Relaxed structures from a DFT study of interstitial H at the P core of the 90° Shockley partial in InP (F-43m)

They can include metastable forms and reference structures, such as a clean host or a free molecule. Learned potentials proposed many of the starting structures, and made any amorphous part.

The defect in the dipole's cell (HIn288P288, charge -2, net moment 1 μB), relaxed in r2SCAN:
577
Lattice="20.4103 -20.5032 0.021 22.9027 20.5032 -0.0398 0 0 16.707" pbc="T T T"
In 23.614 -16.665 0.015
P 16.284 -14.094 0.016
In 18.7 -13.242 0.014
P 11.418 -10.679 0.023
P 18.676 -10.678 0.007
In 21.09 -9.825 0.004
P 21.135 -7.264 0.002
In 30.654 -6.493 0.008
In 8.95 -6.376 0.018
In 23.546 -6.399 -0.002
P 37.654 -3.867 0.031
P 8.851 -3.82 0.019
In 3.965 -2.985 0.011
In 18.929 -2.987 -0.002
In 26.111 -2.971 -0.008
P 19.361 -0.453 -0.008
In 1.12 0.422 0.01
In 8.189 0.401 0.038
P 36.879 2.949 0
P 22.075 2.989 -0.012
In 39.286 3.842 -0.015
In 17.377 3.904 -0.007
In 24.5 3.856 -0.01
P 31.898 6.32 0.016
P 17.441 6.446 -0.003
P 24.604 6.414 -0.01
In 34.315 7.233 -0.001
In 19.831 7.29 -0.011
In 27.03 7.25 -0.004
P 19.837 9.841 -0.006
P 27.056 9.816 -0.009
In 15.041 10.633 0.011
In 22.235 10.696 -0.014
In 29.477 10.668 0.003
P 14.998 13.174 0.048
P 29.441 13.234 -0.015
P 22.18 13.252 -0.018
In 17.363 14.086 0.002
In 24.585 14.102 -0.021
P 24.457 16.657 -0.033
In 19.611 17.518 -0.02
In 33.085 -3.227 0.13
P 3.545 -0.446 0.072
In 37.223 0.375 0.066
In 31.908 3.72 0.072
P 33.057 -0.686 0.2
In 14.535 0.595 0.197
In 12.05 0.595 1.467
P 12.749 -3.725 1.93
In 12.669 -6.304 2.031
In 25.412 0.432 2.016
P 11.425 3.039 2.015
In 6.758 3.894 2.034
In 13.787 3.943 2.045
In 9.069 7.284 2.028
P 17.628 -17.511 2.104
In 20.032 -16.654 2.105
P 19.917 -14.096 2.098
P 27.086 -14.062 2.066
In 15.039 -13.263 2.106
In 22.321 -13.243 2.094
P 15.042 -10.682 2.097
P 22.286 -10.685 2.09
P 29.45 -10.68 2.072
In 31.861 -9.884 2.082
In 10.216 -9.777 2.116
In 17.467 -9.822 2.097
In 24.685 -9.819 2.088
P 31.843 -7.352 2.083
P 17.518 -7.255 2.1
P 24.717 -7.266 2.086
P 10.23 -7.187 2.104
In 19.945 -6.403 2.092
In 27.119 -6.413 2.084
P 27.234 -3.862 2.08
P 5.224 -3.824 2.11
P 20.1 -3.843 2.096
In 22.53 -2.967 2.081
In 29.633 -2.992 2.091
In 7.645 -2.921 2.144
In 15.275 -2.932 2.057
In 36.504 -2.914 2.123
P 30.129 -0.484 2.084
P 15.898 -0.445 2.113
P 22.953 -0.428 2.063
P 35.915 -0.446 2.08
In 4.79 0.427 2.138
In 18.27 0.425 2.102
In 40.867 0.437 2.051
P 4.396 2.973 2.077
P 18.508 2.982 2.078
P 25.724 2.985 2.06
In 35.591 3.722 2.103
In 28.195 3.795 2.074
In 20.902 3.856 2.079
P 35.527 6.325 2.079
P 21.005 6.414 2.077
P 28.254 6.373 2.073
P 13.841 6.475 2.075
In 30.696 7.204 2.114
In 16.245 7.27 2.084
In 23.409 7.277 2.078
P 16.243 9.813 2.097
P 23.436 9.838 2.076
P 30.712 9.796 2.087
In 18.629 10.679 2.081
In 25.849 10.692 2.076
P 18.576 13.229 2.078
P 25.811 13.254 2.07
In 20.963 14.095 2.071
In 28.228 14.118 2.075
P 20.835 16.646 2.057
In 23.221 17.509 2.053
P 22.866 20.056 2.053
In 34.222 -6.49 2.169
P 33.115 2.856 2.186
P 34.194 -3.96 2.265
P 7.244 -0.381 2.256
In 32.752 0.303 2.523
P 12.315 -0.424 3.854
In 37.279 0.406 4.013
In 11.64 -2.889 4.089
P 39.724 -0.431 4.144
In 28.904 0.376 4.117
P 14.924 2.97 4.116
P 7.878 3.102 4.145
In 24.516 3.849 4.149
In 10.267 3.94 4.114
P 10.26 6.481 4.117
P 24.439 16.645 4.147
In 19.646 17.525 4.149
P 21.233 -17.52 4.192
In 23.63 -16.662 4.19
P 16.294 -14.093 4.189
P 23.513 -14.107 4.182
In 18.708 -13.241 4.186
In 25.906 -13.248 4.172
P 11.42 -10.688 4.197
P 18.683 -10.681 4.181
P 25.859 -10.696 4.172
In 28.256 -9.859 4.164
In 13.831 -9.774 4.175
In 21.095 -9.827 4.178
P 21.141 -7.269 4.176
P 28.253 -7.322 4.17
P 13.857 -7.188 4.153
In 30.66 -6.545 4.173
In 16.306 -6.369 4.183
In 23.547 -6.397 4.172
In 9.028 -6.246 4.194
P 30.66 -4.034 4.161
P 37.701 -3.879 4.172
P 16.424 -3.805 4.189
P 23.69 -3.844 4.169
P 9.065 -3.639 4.201
In 3.939 -2.995 4.188
In 18.892 -2.968 4.174
In 26.103 -2.978 4.168
P 3.549 -0.451 4.182
P 19.346 -0.435 4.229
P 26.471 -0.437 4.153
In 1.143 0.431 4.165
In 14.711 0.397 4.19
In 21.776 0.436 4.167
P 29.376 2.928 4.182
P 22.09 2.988 4.159
P 36.898 2.964 4.178
In 17.312 3.831 4.157
In 39.303 3.848 4.154
P 31.895 6.302 4.217
P 17.409 6.39 4.169
P 24.62 6.415 4.156
In 34.312 7.221 4.165
In 12.656 7.294 4.163
In 19.803 7.256 4.164
In 27.044 7.269 4.153
P 12.643 9.83 4.164
P 19.824 9.812 4.164
P 27.081 9.842 4.157
In 15.047 10.64 4.187
In 22.221 10.679 4.163
In 29.507 10.715 4.164
P 15.019 13.176 4.217
P 22.171 13.235 4.158
P 29.509 13.301 4.156
In 17.385 14.08 4.167
In 24.573 14.09 4.156
In 32.985 -3.095 4.35
In 31.889 3.694 4.276
In 8.364 0.585 4.385
P 32.399 -0.649 4.915
In 10.847 0.586 5.655
P 30.233 -0.554 6.073
In 29.611 -3.02 6.222
P 36.27 -0.474 6.171
In 40.898 0.443 6.222
In 25.325 0.453 6.237
P 11.434 3.035 6.176
P 18.485 2.974 6.248
P 25.695 2.999 6.248
In 20.893 3.84 6.242
In 28.149 3.845 6.236
In 13.825 3.857 6.219
P 13.838 6.412 6.231
P 21 6.402 6.249
In 9.07 7.282 6.218
In 23.408 7.263 6.243
P 23.433 9.824 6.248
In 25.846 10.676 6.244
P 18.587 13.21 6.247
P 25.802 13.236 6.241
In 20.97 14.092 6.249
In 28.217 14.096 6.237
P 20.847 16.646 6.239
In 23.232 17.517 6.241
P 22.913 20.071 6.237
P 17.623 -17.51 6.289
In 20.032 -16.656 6.284
P 19.915 -14.098 6.278
P 27.087 -14.066 6.274
In 15.071 -13.23 6.273
In 22.32 -13.246 6.272
P 15.051 -10.66 6.26
P 22.285 -10.687 6.269
P 29.454 -10.677 6.254
In 31.857 -9.861 6.275
In 10.215 -9.777 6.28
In 17.476 -9.818 6.266
In 24.684 -9.819 6.257
P 17.524 -7.258 6.257
P 24.715 -7.267 6.262
P 31.85 -7.327 6.276
P 10.228 -7.188 6.28
In 34.241 -6.501 6.329
In 19.947 -6.406 6.26
In 27.12 -6.421 6.258
In 12.666 -6.306 6.265
P 5.204 -3.853 6.266
P 20.092 -3.852 6.252
P 27.219 -3.873 6.264
P 12.736 -3.721 6.27
In 22.516 -2.978 6.251
In 36.531 -3.025 6.26
In 7.613 -2.928 6.267
In 15.241 -2.916 6.299
P 6.998 -0.439 6.317
P 22.917 -0.439 6.254
In 4.631 0.421 6.304
In 18.11 0.43 6.303
P 4.386 2.98 6.265
In 35.655 3.823 6.275
In 6.759 3.887 6.261
P 28.234 6.411 6.251
P 35.561 6.393 6.258
In 30.676 7.236 6.274
In 16.231 7.252 6.256
P 16.24 9.8 6.27
P 30.704 9.819 6.258
In 18.632 10.661 6.252
P 34.206 -3.968 6.394
P 15.65 -0.38 6.415
P 33.241 2.897 6.388
In 33.919 0.396 6.664
P 10.575 -0.441 8.03
In 28.972 0.411 8.13
In 37.388 0.397 8.244
In 25.9 -13.198 8.347
P 25.876 -10.651 8.347
In 28.281 -9.813 8.339
P 28.305 -7.263 8.345
P 13.888 -7.237 8.329
In 23.538 -6.402 8.348
P 30.781 -3.866 8.334
P 37.701 -3.926 8.347
P 16.474 -3.847 8.345
P 23.669 -3.846 8.346
In 18.919 -2.989 8.348
In 26.074 -2.961 8.329
In 11.267 -2.909 8.262
P 19.345 -0.455 8.342
P 39.784 -0.452 8.33
P 26.497 -0.431 8.302
In 21.748 0.442 8.326
P 7.936 2.978 8.326
P 22.07 2.99 8.339
P 29.364 2.961 8.314
P 15.004 3.102 8.331
In 10.295 3.892 8.275
In 17.38 3.899 8.341
In 24.495 3.858 8.333
In 39.299 3.851 8.342
P 10.257 6.438 8.297
P 17.444 6.442 8.343
P 24.6 6.417 8.341
In 12.658 7.249 8.317
In 34.302 7.233 8.342
In 19.835 7.285 8.341
In 27.024 7.26 8.342
P 12.649 9.788 8.323
P 19.84 9.836 8.345
P 27.052 9.823 8.342
In 22.238 10.689 8.339
In 29.474 10.672 8.347
P 22.185 13.245 8.338
P 29.439 13.238 8.335
In 17.393 14.034 8.339
In 24.589 14.097 8.334
P 24.465 16.652 8.328
In 19.646 17.494 8.333
P 21.232 -17.521 8.375
In 23.624 -16.657 8.372
P 16.283 -14.091 8.369
P 23.518 -14.097 8.361
In 18.702 -13.241 8.366
P 11.413 -10.679 8.375
P 18.674 -10.679 8.36
In 13.837 -9.809 8.354
In 21.088 -9.826 8.355
P 21.128 -7.267 8.355
In 8.948 -6.374 8.37
In 16.327 -6.401 8.35
In 30.707 -6.42 8.353
P 8.85 -3.818 8.371
In 3.972 -2.988 8.368
P 3.567 -0.447 8.438
In 1.152 0.429 8.391
In 8.187 0.401 8.392
P 36.892 2.935 8.361
In 31.855 3.74 8.403
P 31.881 6.334 8.365
In 15.043 10.629 8.36
P 15.009 13.172 8.399
In 14.541 0.591 8.548
In 33.19 -3.086 8.553
P 33.939 -0.618 9.159
In 12.054 0.592 9.817
P 35.972 -0.624 10.128
P 12.748 -3.724 10.284
P 29.941 -0.481 10.292
P 27.085 -14.063 10.42
In 22.322 -13.242 10.447
P 15.031 -10.694 10.449
P 22.286 -10.685 10.441
P 29.448 -10.684 10.423
In 31.86 -9.904 10.426
In 17.457 -9.831 10.45
In 24.685 -9.82 10.438
P 31.842 -7.372 10.422
P 24.716 -7.267 10.433
In 19.934 -6.41 10.444
In 27.119 -6.417 10.426
In 12.668 -6.303 10.385
P 27.213 -3.864 10.411
In 36.511 -3.132 10.442
In 22.503 -2.972 10.432
In 29.612 -3.026 10.406
In 15.274 -2.932 10.413
P 22.879 -0.428 10.431
In 40.879 0.446 10.43
In 25.308 0.45 10.377
P 4.398 2.973 10.434
P 11.426 3.035 10.366
P 18.508 2.981 10.432
P 25.695 2.994 10.42
In 35.534 3.7 10.425
In 28.159 3.823 10.414
In 6.76 3.894 10.389
In 13.789 3.938 10.396
In 20.902 3.855 10.435
P 35.503 6.306 10.422
P 21.004 6.414 10.435
P 28.237 6.394 10.429
P 13.843 6.47 10.426
In 9.068 7.279 10.379
In 16.249 7.258 10.433
In 23.409 7.276 10.434
P 16.249 9.8 10.443
P 23.436 9.836 10.433
P 30.705 9.813 10.437
In 18.636 10.667 10.438
In 25.849 10.69 10.433
P 18.584 13.217 10.44
P 25.811 13.253 10.429
In 20.971 14.083 10.429
In 28.229 14.116 10.431
P 20.844 16.637 10.423
In 23.229 17.505 10.415
P 22.87 20.053 10.422
P 17.637 -17.508 10.46
In 20.042 -16.65 10.462
P 19.917 -14.095 10.452
In 15.023 -13.277 10.456
In 10.213 -9.772 10.466
P 17.508 -7.264 10.453
P 10.228 -7.183 10.456
In 34.225 -6.552 10.532
P 5.226 -3.826 10.469
P 20.079 -3.85 10.45
In 7.647 -2.922 10.5
P 15.899 -0.446 10.469
In 4.798 0.427 10.505
In 18.271 0.424 10.46
P 33.018 2.867 10.543
In 30.676 7.228 10.454
P 7.249 -0.382 10.615
P 34.167 -4.021 10.673
In 32.273 0.392 10.82
P 12.317 -0.424 12.208
In 11.642 -2.889 12.444
P 39.589 -0.44 12.434
In 28.811 0.415 12.372
In 37.111 0.416 12.389
P 21.234 -17.523 12.549
In 23.631 -16.665 12.546
P 16.276 -14.108 12.539
P 23.508 -14.111 12.536
In 18.695 -13.253 12.537
In 25.902 -13.255 12.526
P 11.419 -10.685 12.546
P 18.674 -10.691 12.533
P 25.85 -10.705 12.525
In 28.247 -9.877 12.516
In 13.831 -9.775 12.528
In 21.087 -9.834 12.529
P 21.133 -7.276 12.526
P 28.238 -7.339 12.516
P 13.856 -7.189 12.506
In 30.653 -6.605 12.516
In 16.305 -6.37 12.538
In 23.539 -6.404 12.518
In 9.03 -6.247 12.549
P 30.617 -4.089 12.474
P 16.421 -3.806 12.546
P 23.673 -3.849 12.513
In 3.939 -2.997 12.547
In 18.888 -2.969 12.535
In 26.081 -2.986 12.5
P 3.542 -0.453 12.543
P 26.416 -0.438 12.487
In 1.134 0.427 12.537
In 14.712 0.397 12.546
P 29.349 2.941 12.52
P 14.924 2.97 12.471
P 22.083 2.989 12.522
P 36.852 2.965 12.498
P 7.879 3.099 12.498
In 17.314 3.829 12.513
In 39.288 3.831 12.494
In 10.269 3.934 12.466
In 24.506 3.857 12.513
P 17.41 6.388 12.524
P 24.616 6.42 12.518
P 10.258 6.474 12.469
In 34.308 7.227 12.514
In 12.656 7.282 12.514
In 19.803 7.257 12.523
In 27.041 7.273 12.519
P 12.641 9.817 12.513
P 19.822 9.814 12.529
P 27.081 9.844 12.518
In 15.054 10.6 12.538
In 22.221 10.678 12.522
In 29.506 10.717 12.523
P 22.17 13.235 12.522
P 29.511 13.302 12.512
In 17.387 14.057 12.533
In 24.573 14.089 12.515
P 24.438 16.644 12.51
In 19.632 17.52 12.496
P 37.691 -3.892 12.555
P 9.067 -3.64 12.557
P 19.333 -0.436 12.598
In 21.757 0.439 12.551
In 31.844 3.771 12.62
P 31.875 6.352 12.566
P 15.031 13.131 12.569
In 32.914 -3.15 12.731
In 8.369 0.582 12.742
P 32.201 -0.662 13.242
In 10.851 0.586 14.011
P 30.185 -0.637 14.25
P 11.435 3.035 14.531
P 17.601 -17.517 14.63
In 20.016 -16.668 14.632
P 19.902 -14.108 14.629
P 27.082 -14.073 14.628
In 22.309 -13.255 14.624
In 15.075 -13.226 14.63
P 15.053 -10.657 14.612
P 22.274 -10.696 14.62
P 29.445 -10.691 14.607
In 31.851 -9.887 14.626
In 10.217 -9.779 14.636
In 17.479 -9.817 14.62
In 24.673 -9.831 14.609
P 31.831 -7.354 14.632
P 17.527 -7.257 14.611
P 24.698 -7.278 14.61
P 10.23 -7.189 14.634
In 19.952 -6.405 14.615
In 27.103 -6.446 14.606
In 12.668 -6.306 14.619
P 5.206 -3.855 14.622
P 20.101 -3.85 14.608
P 27.18 -3.894 14.597
P 12.737 -3.722 14.626
In 29.586 -3.134 14.555
In 22.528 -2.978 14.611
In 36.486 -3.027 14.633
In 7.614 -2.929 14.622
P 36.18 -0.471 14.557
P 22.944 -0.439 14.62
In 40.781 0.426 14.56
In 25.358 0.453 14.613
P 4.386 2.976 14.619
P 18.482 2.976 14.609
P 25.695 2.999 14.608
In 20.89 3.842 14.605
In 28.147 3.83 14.599
In 35.65 3.842 14.63
In 6.758 3.881 14.614
In 13.825 3.858 14.575
P 13.837 6.413 14.587
P 20.999 6.404 14.609
P 28.239 6.398 14.612
P 35.562 6.407 14.605
In 16.232 7.246 14.614
In 30.674 7.243 14.649
In 9.067 7.269 14.57
In 23.405 7.265 14.605
P 16.241 9.793 14.633
P 23.433 9.826 14.607
P 30.704 9.823 14.618
In 18.625 10.672 14.615
In 25.846 10.676 14.605
P 18.574 13.226 14.627
P 25.803 13.236 14.599
In 20.959 14.102 14.605
In 28.218 14.094 14.595
P 20.824 16.659 14.596
In 23.213 17.523 14.593
P 22.833 20.072 14.573
In 34.232 -6.56 14.664
P 34.186 -4.032 14.715
In 15.242 -2.916 14.657
P 6.999 -0.44 14.672
In 4.633 0.419 14.659
In 18.105 0.432 14.671
P 33.226 2.958 14.684
P 15.646 -0.378 14.774
In 33.836 0.467 14.813
P 10.577 -0.441 16.385
H 31.708 -0.631 16.477
In 11.268 -2.91 16.617
P 26.637 -0.443 16.623
In 29.14 0.39 16.634
In 10.295 3.893 16.63
P 21.22 -17.526 16.721
P 23.507 -14.107 16.713
In 25.889 -13.214 16.7
P 25.856 -10.67 16.701
In 13.842 -9.806 16.709
In 28.259 -9.846 16.693
P 28.258 -7.305 16.699
P 13.892 -7.234 16.683
In 16.332 -6.398 16.705
P 30.678 -3.96 16.694
P 16.482 -3.844 16.699
P 23.694 -3.84 16.7
P 39.679 -0.438 16.682
In 21.77 0.438 16.691
P 29.412 2.945 16.658
P 7.936 2.977 16.68
P 15.002 3.105 16.688
P 10.256 6.439 16.653
In 12.657 7.253 16.674
P 12.645 9.792 16.684
